Relaxed structures: amorphous Si11Ge10Te68Se11

A learned potential made each cell by melting and quenching, and DFT then relaxed it at 0 K.

A cell of the glass, with its volume free (10 Ge, 11 Se, 11 Si and 68 Te atoms), relaxed in r2SCAN+rVV10:
100
Lattice="15.159 0 0 0 15.159 0 0 0 15.159" pbc="T T T"
Te 7.8 2.839 0.113
Te 5.645 4.506 0.199
Ge 11.299 2.628 0.333
Te 10.367 0.136 0.645
Te 1.49 0.057 0.701
Te 4.769 0.363 0.699
Ge 7.47 0.012 1.021
Te 7.374 6.97 1.046
Se 2.355 5.788 1.115
Te 13.741 2.75 1.456
Te 1.678 9.813 1.591
Te 8.848 9.387 1.779
Te 9.662 3.917 1.95
Te 4.359 13.067 1.853
Te 12.558 10.358 2.018
Se 14.247 6.833 2.432
Si 1.298 7.417 2.38
Te 13.689 14.299 2.763
Te 5.985 5.967 3.306
Ge 13.874 11.856 3.739
Te 7.736 14.87 3.674
Te 11.12 8.41 3.968
Se 9.864 12.18 4.001
Te 6.517 2.134 4.127
Te 12.174 4.532 4.147
Te 1.144 10.977 4.08
Te 1.268 3.109 4.331
Te 11.768 0.309 4.493
Te 4.464 13.604 4.528
Si 13.98 6.231 4.637
Te 7.198 9.864 4.562
Te 2.353 7.219 4.664
Te 1.843 14.471 4.825
Si 9.627 10.167 5.084
Si 0.831 5.349 5.438
Ge 6.721 7.423 5.386
Si 11.077 13.306 5.592
Te 13.302 8.287 5.896
Ge 2.527 1.534 5.989
Te 9.621 2.336 6.074
Ge 4.968 1.927 6.204
Te 13.15 12.065 6.222
Se 8.652 6.395 6.39
Ge 11.831 3.572 6.528
Te 4.992 4.535 6.732
Te 4.894 8.135 7.132
Se 13.723 2.332 7.35
Se 10.112 9.871 7.282
Te 1.7 11.906 7.278
Se 9.741 13.778 7.389
Ge 7.409 4.922 7.814
Te 5.662 0.032 7.875
Te 0.915 5.515 7.943
Te 1.12 9.377 8.147
Se 11.898 5.284 8.18
Si 9.433 11.73 8.448
Te 1.797 1.49 8.546
Te 8.61 2.731 8.647
Si 13.928 4.272 8.559
Ge 6.758 8.908 8.913
Te 6.934 11.693 8.881
Te 13.639 9.875 9.216
Si 3.605 15.063 9.375
Te 11.363 0.858 9.841
Te 2.842 12.684 9.837
Te 7.491 6.266 10.052
Te 4.558 3.277 10.476
Te 10.774 11.393 10.505
Te 12.932 13.698 10.502
Te 4.75 9.178 10.737
Te 14.256 3.808 10.999
Se 0.373 7.565 11.105
Te 4.256 6.378 11.198
Te 11.752 7.389 11.178
Te 15.098 0.231 11.317
Te 14.849 11.295 11.302
Te 7.136 3.782 11.426
Te 4.112 0.673 11.786
Si 13.889 6.166 11.81
Te 7.466 0.38 12.025
Te 10.249 0.367 12.317
Te 7.142 12.703 12.289
Ge 2.111 6.895 12.617
Te 6.869 9.41 12.697
Te 10.784 3.441 12.942
Te 3.841 12.982 12.883
Te 10.089 6.175 13.093
Se 13.696 0.888 13.383
Te 13.832 10.004 13.548
Te 2.524 9.301 13.595
Se 1.67 3.245 13.809
Te 1.364 13.023 14.146
Si 1.167 5.438 14.332
Te 13.865 6.011 14.335
Te 10.008 9.523 14.363
Te 5.041 8.743 14.733
Si 0.057 1.869 14.752
Te 10.301 12.368 14.835
Te 13.386 12.288 15.132
Te 7.438 12.521 15.094

A cell of the glass, with its volume free (10 Ge, 11 Se, 11 Si and 68 Te atoms), relaxed in r2SCAN+rVV10:
100
Lattice="15.2463 0 0 0 15.2463 0 0 0 15.2463" pbc="T T T"
Te 4.517 5.826 0.011
Te 4.311 2.008 0.238
Te 0.808 4.304 0.458
Te 9.156 7.426 0.698
Te 8.487 1.295 0.794
Ge 0.623 6.853 0.843
Te 13.963 0.933 0.871
Ge 7.054 10.828 0.86
Te 0.826 11.185 0.926
Te 13.184 7.202 1.003
Te 1.519 0.434 1.095
Te 10.673 13.372 1.31
Te 3.475 12.428 1.372
Te 6.595 13.307 1.441
Te 4.714 9.623 1.514
Te 11.084 3.366 1.765
Te 6.048 7.066 2.127
Te 8.949 9.72 2.289
Te 5.47 3.259 2.469
Ge 12.889 5.047 2.615
Se 1.616 7.67 2.858
Si 0.481 9.674 2.906
Te 13.231 9.165 2.979
Te 12.838 13.595 3.01
Te 15.169 3.949 3.197
Si 10.451 4.038 4.141
Te 3.303 3.648 4.183
Se 11.695 5.927 4.491
Te 4.699 6.489 4.499
Se 7.69 0.53 4.648
Te 8.019 4.521 4.585
Te 4.443 9.919 4.554
Te 1.658 13.203 4.759
Te 7.747 11.849 4.934
Te 3.08 0.857 4.951
Te 11.767 12.015 5.013
Te 4.899 12.577 4.97
Te 0.545 10.654 5.223
Si 8.534 2.33 5.745
Se 10.823 2.393 5.701
Te 14.006 0.866 5.877
Te 15.136 4.76 6.247
Ge 8.346 14.013 6.198
Te 7.414 8.585 6.637
Te 10.883 13.81 6.869
Si 2.433 1.849 7.147
Se 11.452 8.743 7.069
Si 0.172 2.438 7.23
Te 3.243 7.057 7.22
Te 15.097 13.944 7.177
Te 3.961 3.907 7.306
Te 3.339 9.868 7.479
Se 14.973 8.224 7.667
Se 7.709 2.763 7.826
Te 6.575 6.457 8.266
Ge 9.418 8.54 8.31
Te 6.687 14.053 8.266
Ge 15.022 5.959 8.595
Si 12.978 8.423 8.73
Se 3.196 0.481 8.784
Si 7.773 0.904 9.129
Te 9.241 6.048 9.076
Se 9.834 0.028 9.6
Te 1.404 11.835 9.624
Te 13.288 14.08 9.564
Te 15.006 2.663 9.717
Te 5.028 10.059 9.713
Te 9.143 10.645 9.891
Te 2.104 6.521 9.968
Te 3.769 4.303 10.134
Te 12.845 6.277 10.077
Se 13.261 10.256 10.053
Ge 1.465 0.794 10.409
Te 11.121 2.105 10.406
Ge 0.273 13.884 10.782
Si 3.585 11.796 10.902
Te 6.818 1.995 11.213
Si 11.281 10.431 11.16
Te 4.622 14.047 11.179
Ge 9.265 2.223 12.21
Te 7.256 6.874 12.155
Te 11.691 12.616 12.4
Te 2.431 1.719 12.673
Te 11.279 8.426 12.692
Te 1.651 5.449 12.918
Se 3.136 11.109 13.059
Te 12.61 4.148 13.248
Te 15.035 13.65 13.332
Te 4.999 7.801 13.432
Te 13.401 1.497 13.49
Te 9.808 4.429 13.513
Ge 8.793 8.473 13.549
Te 7.582 10.788 13.539
Te 9.659 0.147 13.803
Te 5.976 13.872 13.842
Te 1.225 8.045 13.876
Si 1.937 14.83 13.977
Si 3.609 13.115 14.087
Te 6.918 3.215 14.876
Te 11.491 11.333 14.907

A cell of the glass, with its volume free (10 Ge, 11 Se, 11 Si and 68 Te atoms), relaxed in r2SCAN+rVV10:
100
Lattice="15.2265 0 0 0 15.2265 0 0 0 15.2265" pbc="T T T"
Si 8.792 1.424 0.297
Se 14.635 6.106 0.338
Ge 12.781 4.54 0.47
Se 13.385 9.571 0.601
Te 2.384 12.068 0.718
Se 10.86 2.081 0.985
Si 2.76 3.376 1.303
Te 9.492 9.626 1.265
Te 7.225 11.047 1.77
Te 0.676 2.137 1.932
Te 15.222 12.913 1.889
Te 11.477 13.501 1.98
Te 7.75 0.153 2.216
Te 4.749 2.057 2.151
Te 2.947 5.69 2.317
Te 4.167 9.214 2.63
Te 8.378 6.561 2.752
Se 12.621 4.201 2.982
Si 10.67 3.009 3.079
Ge 10.55 11.368 3.425
Si 9.866 14.685 3.449
Te 0.869 8.711 3.614
Te 10.975 7.249 3.677
Te 4.669 13.48 3.671
Te 8.463 3.983 3.807
Ge 1.573 2.046 4.398
Ge 3.739 11.169 4.359
Te 4.02 2.942 4.645
Se 10.556 1.316 4.689
Te 1.093 11.269 4.731
Te 12.902 11.541 4.762
Ge 4.632 8.053 4.95
Te 13.545 0.497 5.031
Te 13.911 7.431 4.975
Te 8.919 12.944 4.989
Te 6.552 6.35 5.504
Se 0.53 3.783 5.639
Te 0.966 15.058 5.623
Te 2.546 6.883 5.932
Te 10.197 8.817 5.943
Te 11.989 4.314 6.089
Si 12.711 9.419 6.056
Si 13.841 2.702 6.304
Te 4.231 14.389 6.285
Te 5.051 10.191 6.425
Se 7.135 1.948 7.087
Te 4.723 6.157 7.698
Te 9.779 11.45 7.792
Ge 8.767 3.721 7.878
Te 6.163 13.367 7.964
Te 14.725 6.013 8.302
Te 2.222 10.838 8.303
Te 10.677 6.492 8.521
Te 13.526 9.521 8.455
Si 7.403 0.273 8.573
Te 3.885 3.141 8.564
Te 9.839 14.786 8.607
Te 13.979 1.957 8.717
Te 13.124 12.236 8.733
Te 2.534 0.667 8.893
Te 0.537 13.017 9.335
Te 7.038 5.001 9.607
Te 8.345 7.52 9.627
Te 10.404 2.112 9.701
Te 1.654 6.985 9.767
Ge 13.834 4.227 9.998
Te 10.016 10.282 10.317
Te 3.856 11.033 10.537
Te 2.761 4.646 10.668
Te 4.825 8.348 10.684
Te 6.519 0.826 10.902
Te 11.448 5.086 10.861
Te 7.933 11.947 10.976
Te 3.397 14.279 10.996
Te 14.11 14.778 11.286
Ge 8.74 1.848 11.739
Te 15.159 3.766 12.209
Se 13.159 8.278 12.566
Te 8.818 4.139 12.942
Se 0.081 11.323 12.943
Si 13.869 13.09 13.107
Te 1.615 14.995 13.137
Si 4.438 8.501 13.177
Se 11.884 11.956 13.33
Ge 7.475 11.037 13.366
Te 9.635 0.092 13.499
Si 13.409 10.27 13.646
Te 13.019 2.799 13.66
Te 8.697 8.785 13.703
Te 2.065 7.942 13.848
Te 4.856 10.92 13.758
Se 2.87 3.74 14.281
Te 5.822 6.83 14.472
Si 13.079 7.564 14.767
Te 7.114 3.218 14.933
Ge 3.389 6.017 15
Te 10.925 6.342 15.13
Te 7.873 12.947 15.09
Te 14.363 14.641 15.088
Te 3.447 14.476 15.21

A cell of the glass, with its volume free (10 Ge, 11 Se, 11 Si and 68 Te atoms), relaxed in r2SCAN+rVV10:
100
Lattice="15.1448 0 0 0 15.1448 0 0 0 15.1448" pbc="T T T"
Te 7.188 0.038 0.341
Si 4.494 5.844 0.267
Te 1.696 9.87 0.28
Ge 3.437 11.828 0.274
Si 12.156 2.856 0.573
Te 10.825 12.52 0.924
Te 12.912 8.928 0.988
Te 9.697 3.152 1.101
Se 12.844 4.992 1.057
Te 3.073 2.074 1.261
Se 4.935 7.817 1.365
Si 10.618 5.48 1.463
Te 13.081 0.847 1.825
Te 6.776 12.804 1.784
Te 5.918 1.857 1.888
Ge 3.29 4.586 1.932
Te 0.67 13.673 2.127
Te 3.461 13.306 2.407
Te 1.195 5.995 2.643
Se 9.379 9.898 2.641
Ge 11.354 8.621 3.039
Si 5.311 7.07 3.508
Te 12.15 12.894 3.72
Te 10.872 6.224 3.9
Te 15.083 9.756 3.876
Te 4.821 4.622 4.026
Se 7.523 6.888 4.025
Te 0.089 1.667 4.076
Te 9.542 13.659 4.267
Si 8.093 9.086 4.36
Te 6.17 10.632 4.409
Te 8.704 2.643 4.845
Te 3.533 1 4.966
Te 14.347 4.083 5.005
Te 4.047 8.54 5.117
Te 12.503 9.882 5.123
Te 10.988 1.22 5.27
Te 5.757 14.594 5.548
Te 2.163 6.298 5.553
Te 0.119 12.903 5.629
Ge 0.543 8.307 5.987
Se 2.298 11.776 6.408
Te 13.278 7.41 6.543
Te 9.445 9.054 6.529
Ge 7.226 1.342 6.594
Te 12.079 3.556 6.556
Si 9.399 13.253 6.808
Te 15.007 0.16 7.009
Te 11.821 12.775 7.208
Ge 3.685 1.81 7.454
Te 5.845 3.285 7.653
Ge 8.38 11.215 7.654
Te 1.545 9.877 7.893
Te 5.79 10.947 7.899
Se 1.807 3.157 7.95
Te 8.656 15.143 8.306
Te 10.603 6.24 8.692
Te 3.963 14.736 8.831
Te 12.669 2.594 9.133
Te 4.043 6.308 9.079
Te 14.703 6.402 9.218
Te 14.94 13.86 9.546
Se 13.243 10.523 9.572
Si 11.534 12.078 9.611
Si 2.64 4.382 9.718
Ge 12.538 5.089 9.946
Te 9.253 11.149 10.15
Te 8.521 5.408 10.387
Te 8.149 2.708 10.485
Te 5.5 11.938 10.473
Si 3.136 0.658 10.936
Se 0.751 4.841 10.925
Te 11.969 14.138 10.989
Te 0.611 0.806 11.148
Te 3.836 2.998 11.485
Si 13.401 9.723 11.709
Te 5.714 5.886 11.868
Te 7.015 8.345 11.923
Se 0.255 8.629 11.927
Se 1.9 11.836 11.932
Te 9.197 14.257 11.911
Te 11.405 8.165 12
Te 4.616 9.773 11.994
Te 12.384 5.332 12.578
Te 9.544 1.72 12.776
Te 4.443 14.756 12.84
Si 0.611 10.482 13.241
Te 13.068 2.554 13.279
Te 3.018 6.322 13.411
Se 13.596 11.291 13.361
Ge 2.504 13.316 13.723
Te 9.697 11.177 13.786
Te 6.42 4.598 14.443
Te 0.612 2.95 14.498
Ge 10.825 8.903 14.498
Te 0.425 14.614 14.615
Te 11.592 14.848 14.735
Te 0.599 5.774 14.801
Te 5.894 11.262 14.776
Te 9.207 6.914 15.061

A cell of the glass, with its volume free (10 Ge, 11 Se, 11 Si and 68 Te atoms), relaxed in r2SCAN+rVV10:
100
Lattice="15.2189 0 0 0 15.2189 0 0 0 15.2189" pbc="T T T"
Te 8.003 2.367 0.168
Te 6.894 10.069 0.235
Ge 9.839 4.139 0.333
Te 3.6 8.376 0.806
Ge 1.181 2.58 0.877
Te 6.865 14.035 1.108
Te 11.088 10.472 1.514
Te 0.568 4.804 2.081
Te 1.835 12.012 2.063
Te 4.579 15.176 2.148
Te 11.048 7.867 2.54
Te 1.081 0.639 2.638
Te 3.968 4.81 2.644
Te 14.929 8.444 2.679
Ge 2.123 9.479 2.689
Te 10.68 4.413 2.781
Te 6.79 7.545 2.946
Te 8.197 1.137 3.011
Te 10.919 1.672 3.147
Te 6.721 4.761 3.095
Te 5.9 11.434 3.654
Te 13.888 10.657 4.04
Te 10.936 13.268 4.226
Ge 4.497 13.573 4.207
Te 8.994 8.306 4.403
Si 1.065 2.236 4.607
Te 14.016 3.398 4.551
Te 2.003 12.87 4.658
Se 2.956 8.855 4.838
Te 3.186 3.544 5.035
Te 8.713 14.454 5.244
Si 4.77 10.123 5.454
Te 13.194 14.462 5.521
Te 12.329 9.335 5.884
Te 5.362 14.962 6.237
Te 6.272 8.335 6.466
Te 1.176 0.798 6.707
Te 0.415 7.154 6.87
Ge 13.313 2.965 7.029
Te 6.937 5.117 6.965
Te 8.715 3.014 7.308
Se 4.022 11.278 7.294
Te 11.991 5.279 7.541
Te 7.928 11.966 7.458
Te 12.095 0.661 7.58
Te 0.634 10.636 7.601
Si 5.584 12.899 7.674
Si 13.385 10.204 8.029
Te 0.329 2.847 8.368
Se 3.253 4.789 8.461
Ge 7.218 9.688 8.54
Si 13.855 6.673 8.587
Te 11.919 12.14 8.786
Te 0.757 13.128 8.789
Si 1.668 6.359 8.932
Te 9.514 8.555 9.096
Se 5.406 2.32 9.298
Te 8.541 14.954 9.329
Ge 7.801 2.167 9.593
Te 6.885 6.135 9.642
Se 13.063 8.563 9.632
Te 4.524 13.655 9.849
Ge 10.314 4.659 9.93
Se 15.075 5.56 10.19
Si 4.449 5.766 10.181
Te 3.088 7.92 10.326
Te 11.999 2.568 10.495
Te 5.84 10.294 10.752
Ge 6.76 14.099 11.025
Te 0.922 11.499 11.112
Se 2.373 1.337 11.191
Si 4.555 2.111 11.411
Te 14.09 15.122 11.394
Se 11.533 6.137 11.534
Te 11.865 11.513 11.482
Te 7.969 11.782 11.581
Te 8.411 3.377 11.914
Te 9.625 7.762 11.9
Te 4.011 4.482 12.353
Te 6.339 7.723 12.442
Si 10.596 2.182 12.546
Si 12.308 13.779 12.591
Ge 0.26 13.372 12.819
Te 5.938 0.577 12.915
Te 0.476 8.859 12.938
Te 10.195 14.988 13.32
Si 1.999 1.138 13.466
Se 2.179 14.145 14.039
Se 15.195 2.018 14.098
Te 2.68 10.208 14.124
Se 11.664 3.405 14.174
Te 6.502 5.517 14.156
Te 13.366 9.573 14.49
Te 9.448 10.637 14.469
Te 13.125 6.765 14.629
Te 5.426 12.23 14.641
Te 13.612 12.963 14.642
Te 9.016 6.584 14.894
Te 3.588 2.384 15.03
Te 0.675 6.603 15.122

A cell of the glass, with its volume free (10 Ge, 11 Se, 11 Si and 68 Te atoms), relaxed in r2SCAN+rVV10:
100
Lattice="15.1664 0 0 0 15.1664 0 0 0 15.1664" pbc="T T T"
Si 14.908 13.697 0.024
Te 7.853 8.027 0.384
Te 12.735 6.502 0.555
Te 3.973 7.085 0.626
Te 6.371 3.77 0.777
Te 10.403 11.262 0.909
Te 2.3 3.416 1.108
Te 13.982 10.207 1.29
Ge 0.139 1.955 1.67
Si 0.933 9.006 1.873
Te 11.332 14.892 1.914
Te 5.035 1.716 2.099
Te 13.085 3.385 2.095
Ge 7.493 0.76 2.387
Ge 2.543 5.734 2.395
Te 14.842 12.881 2.431
Te 11.04 7.396 2.538
Te 4.346 11.324 2.538
Si 9.979 12.931 2.768
Te 7.483 13.346 2.826
Te 6.875 7.569 2.938
Te 7.903 4.74 2.962
Te 0.261 6.862 3.12
Te 3.122 13.777 3.336
Te 0.415 0.377 3.69
Te 9.157 2.071 3.732
Te 2.498 9.666 3.711
Te 12.942 8.8 3.998
Te 9.132 9.932 4.538
Te 4.099 5.525 4.569
Se 10.54 12.168 4.834
Te 0.283 3.627 5.086
Te 4.914 14.791 5.208
Te 9.461 5.852 5.416
Te 12.341 0.033 5.577
Te 11.98 4.843 5.944
Te 5.194 8.465 5.87
Te 6.387 11.132 5.935
Te 14.412 11.438 5.903
Ge 1.981 5.359 6.143
Te 12.901 7.344 6.56
Te 6.347 3.116 6.672
Se 8.178 14.602 6.689
Te 1.103 7.668 7.055
Te 1.809 0.169 7.238
Te 10.071 9.367 7.219
Te 4.594 12.945 7.247
Ge 13.354 13.416 7.213
Si 0.722 2.456 7.309
Ge 10.439 15.042 7.369
Te 7.832 5.226 7.607
Si 7.717 1.356 7.904
Te 3.639 8.077 8.122
Ge 7.852 10.466 8.134
Te 1.334 11.609 8.118
Te 2.481 3.947 8.277
Se 13.843 2.114 8.355
Te 10.02 2.22 8.426
Si 0.166 13.915 8.508
Te 11.357 13.106 8.841
Te 14.124 10.306 9.132
Te 6.758 8.552 9.508
Se 7.722 12.171 9.837
Te 6.382 0.451 9.851
Te 5.584 4.848 10.037
Te 10.496 6.45 9.995
Si 14.231 3.167 10.33
Se 14.26 5.46 10.264
Te 10.879 9.172 10.272
Se 2.844 11.938 10.45
Te 14.91 14.278 10.958
Ge 6.348 2.663 11.203
Si 7.136 10.39 11.18
Se 1.129 2.737 11.266
Se 12.519 2.361 11.564
Te 2.379 6.735 11.641
Te 14.883 10.081 11.794
Si 1.029 12.239 11.757
Te 8.866 3.09 11.903
Si 0.65 4.909 11.862
Te 4.85 5.871 12.546
Ge 10.993 6.033 12.544
Te 9.149 9.881 12.64
Te 4.464 14.675 12.671
Te 5.168 10.536 12.78
Te 4.521 2.22 13.055
Te 9.903 14.463 13.172
Ge 12.531 4.1 13.251
Te 8.566 5.36 13.484
Te 12.172 8.115 13.549
Se 14.788 4.756 13.915
Se 13.157 12.943 13.874
Te 1.672 12.383 14.211
Te 7.885 0.612 14.603
Se 0.111 0.76 14.763
Te 1.79 8.426 14.778
Te 7.114 10.655 14.831
Te 5.94 13.835 14.906
Si 11.242 13.429 15.028
Te 11.578 2.539 15.15
